Relaxed structures: P-3m1 Nd2O3(0001) on P-3m1 CaMg2As2(0001)

4 cells of Nd2O3(0001) on 3 of CaMg2As2(0001), with [2-1-10] along [1-100]; the film is strained by −2.2% and −2.2% in the plane and +3.1% along its normal. The learned potential PET-MAD placed the film on the substrate, for up to three pairs of terminations. DFT then relaxed up to 6 Å on each side of the interface, with the rest of the substrate held and the rest of the film rigid, and the same atoms of each slab alone.

The interface (18 As, 9 Ca, 18 Mg, 32 Nd and 48 O atoms), relaxed in r2SCAN+rVV10:
125
Lattice="0 7.5092 0 -6.5032 -3.7546 0 0 0 60.48" pbc="T T F"
Mg -4.338 -2.499 7.84
Mg -2.171 1.256 7.84
Mg -0.003 5.011 7.84
As -2.17 -1.248 8.46
As -4.337 2.506 8.46
As -0.002 2.506 8.46
Ca -6.5 -3.75 10.294
Ca -4.332 0.004 10.294
Ca -2.164 3.759 10.294
As -4.335 -2.504 12.041
As -2.167 1.251 12.041
As 0 5.006 12.041
Mg -2.168 -1.252 12.86
Mg -4.335 2.503 12.86
Mg 0 2.503 12.86
Mg -4.335 -2.503 14.762
Mg -2.168 1.251 14.762
Mg 0 5.006 14.762
As -2.168 -1.252 15.58
As -4.335 2.503 15.58
As 0 2.503 15.58
Ca -4.335 0 17.36
Ca 0 0 17.36
Ca -2.168 3.755 17.36
As -4.335 -2.503 19.14
As -2.168 1.251 19.14
As 0 5.006 19.14
Mg -2.168 -1.252 19.959
Mg -4.335 2.503 19.959
Mg 0 2.503 19.959
Mg -4.335 -2.503 21.861
Mg -2.168 1.251 21.861
Mg 0 5.006 21.861
As -6.5 -1.235 22.681
As -4.351 2.497 22.681
As -2.155 6.247 22.681
Ca -4.307 -0.003 24.448
Ca -0.007 0.026 24.447
Ca -2.184 3.734 24.445
As -2.164 1.253 26.041
As -4.331 -2.501 26.067
Mg -6.482 -1.597 27.151
Mg -2.472 -1.09 27.151
As -6.498 1.254 27.245
Mg -4.037 2.694 27.151
O -3.061 -0.7 29.041
O -0.018 1.452 29.041
O -3.403 3.012 29.041
Nd -4.329 -2.5 29.904
Nd -0.937 -0.513 29.943
Nd -4.302 1.079 29.944
Nd -1.242 3.199 29.943
O -6.495 1.255 30.478
O -2.16 1.255 31.276
O -5.167 -0.844 31.452
O -5.341 3.455 31.452
O -2.474 4.909 31.451
Nd -6.495 1.256 32.886
Nd -6.438 -2.482 32.994
Nd -3.257 -0.68 32.994
Nd -3.287 3.174 32.994
O -4.346 1.241 33.593
O -1.079 3.156 33.593
O -1.054 6.879 33.593
O -4.327 5.01 33.79
O -6.495 -2.499 35.421
O -3.243 -0.622 35.421
O -6.495 1.256 35.421
O -3.243 3.133 35.421
Nd -4.326 -2.498 36.108
Nd -1.074 -0.621 36.108
Nd -4.326 1.256 36.108
Nd -1.074 3.134 36.108
O -5.409 -0.623 37.642
O -2.158 1.254 37.642
O -5.409 3.131 37.642
O -2.158 5.009 37.642
Nd -6.493 -2.498 39.174
Nd -3.242 -0.621 39.174
Nd -6.493 1.256 39.174
Nd -3.242 3.134 39.174
O -4.326 1.256 39.861
O -1.074 3.133 39.861
O -4.326 5.01 39.861
O -1.074 6.888 39.861
O -6.495 -2.499 41.588
O -3.243 -0.622 41.588
O -6.495 1.256 41.588
O -3.243 3.133 41.588
Nd -4.326 -2.498 42.276
Nd -1.074 -0.621 42.276
Nd -4.326 1.256 42.276
Nd -1.074 3.134 42.276
O -5.409 -0.623 43.809
O -2.158 1.254 43.809
O -5.409 3.131 43.809
O -2.158 5.009 43.809
Nd -6.493 -2.498 45.341
Nd -3.242 -0.621 45.341
Nd -6.493 1.256 45.341
Nd -3.242 3.134 45.341
O -4.326 1.256 46.028
O -1.074 3.133 46.028
O -4.326 5.01 46.028
O -1.074 6.888 46.028
O -6.493 -2.499 47.829
O -3.241 -0.621 47.829
O -6.493 1.256 47.829
O -3.241 3.133 47.829
Nd -4.327 1.255 48.569
Nd -1.075 3.133 48.569
Nd -4.327 5.01 48.569
Nd -1.075 6.887 48.569
O -5.404 -0.618 50.141
O -2.153 1.259 50.141
O -5.404 3.136 50.141
O -2.153 5.014 50.141
Nd -6.494 -2.498 51.742
Nd -3.243 -0.621 51.742
Nd -6.494 1.256 51.742
Nd -3.243 3.134 51.742
O -4.326 1.256 52.48
O -1.074 3.134 52.48
O -4.326 5.011 52.48
O -1.074 6.888 52.48

The strained slab of P-3m1 Nd2O3(0001) alone (32 Nd and 48 O atoms), relaxed in r2SCAN+rVV10:
80
Lattice="0 7.5092 0 -6.5032 -3.7546 0 0 0 38.4" pbc="T T F"
O -6.489 -2.496 7.69
O -3.237 -0.619 7.69
O -6.489 1.258 7.69
O -3.237 3.136 7.69
Nd -4.321 1.258 8.39
Nd -1.07 3.136 8.39
Nd -4.321 5.013 8.39
Nd -1.07 6.89 8.39
O -5.405 -0.619 9.934
O -2.153 1.258 9.934
O -5.405 3.136 9.934
O -2.153 5.013 9.934
Nd -6.489 -2.497 11.458
Nd -3.237 -0.62 11.458
Nd -6.489 1.258 11.458
Nd -3.237 3.135 11.458
O -4.321 1.258 12.15
O -1.07 3.135 12.15
O -4.321 5.012 12.15
O -1.07 6.89 12.15
O -6.489 -2.497 13.898
O -3.238 -0.62 13.898
O -6.489 1.257 13.898
O -3.238 3.135 13.898
Nd -4.321 1.258 14.585
Nd -1.069 3.135 14.585
Nd -4.321 5.013 14.585
Nd -1.069 6.89 14.585
O -5.404 -0.621 16.118
O -2.152 1.256 16.118
O -5.404 3.133 16.118
O -2.152 5.011 16.118
Nd -6.488 -2.496 17.65
Nd -3.236 -0.619 17.65
Nd -6.488 1.258 17.65
Nd -3.236 3.136 17.65
O -4.321 1.258 18.338
O -1.069 3.135 18.338
O -4.321 5.012 18.338
O -1.069 6.89 18.338
O -6.489 -2.497 20.065
O -3.238 -0.62 20.065
O -6.489 1.257 20.065
O -3.238 3.135 20.065
Nd -4.321 1.258 20.752
Nd -1.069 3.135 20.752
Nd -4.321 5.013 20.752
Nd -1.069 6.89 20.752
O -5.404 -0.621 22.285
O -2.152 1.256 22.285
O -5.404 3.133 22.285
O -2.152 5.011 22.285
Nd -6.488 -2.496 23.818
Nd -3.236 -0.619 23.818
Nd -6.488 1.258 23.818
Nd -3.236 3.136 23.818
O -4.321 1.258 24.505
O -1.069 3.135 24.505
O -4.321 5.012 24.505
O -1.069 6.89 24.505
O -6.487 -2.497 26.305
O -3.236 -0.619 26.305
O -6.487 1.258 26.305
O -3.236 3.135 26.305
Nd -4.322 1.257 27.045
Nd -1.07 3.135 27.045
Nd -4.322 5.012 27.045
Nd -1.07 6.889 27.045
O -5.399 -0.616 28.618
O -2.147 1.261 28.618
O -5.399 3.138 28.618
O -2.147 5.016 28.618
Nd -6.489 -2.496 30.219
Nd -3.237 -0.619 30.219
Nd -6.489 1.258 30.219
Nd -3.237 3.136 30.219
O -4.32 1.258 30.957
O -1.069 3.135 30.957
O -4.32 5.013 30.957
O -1.069 6.89 30.957
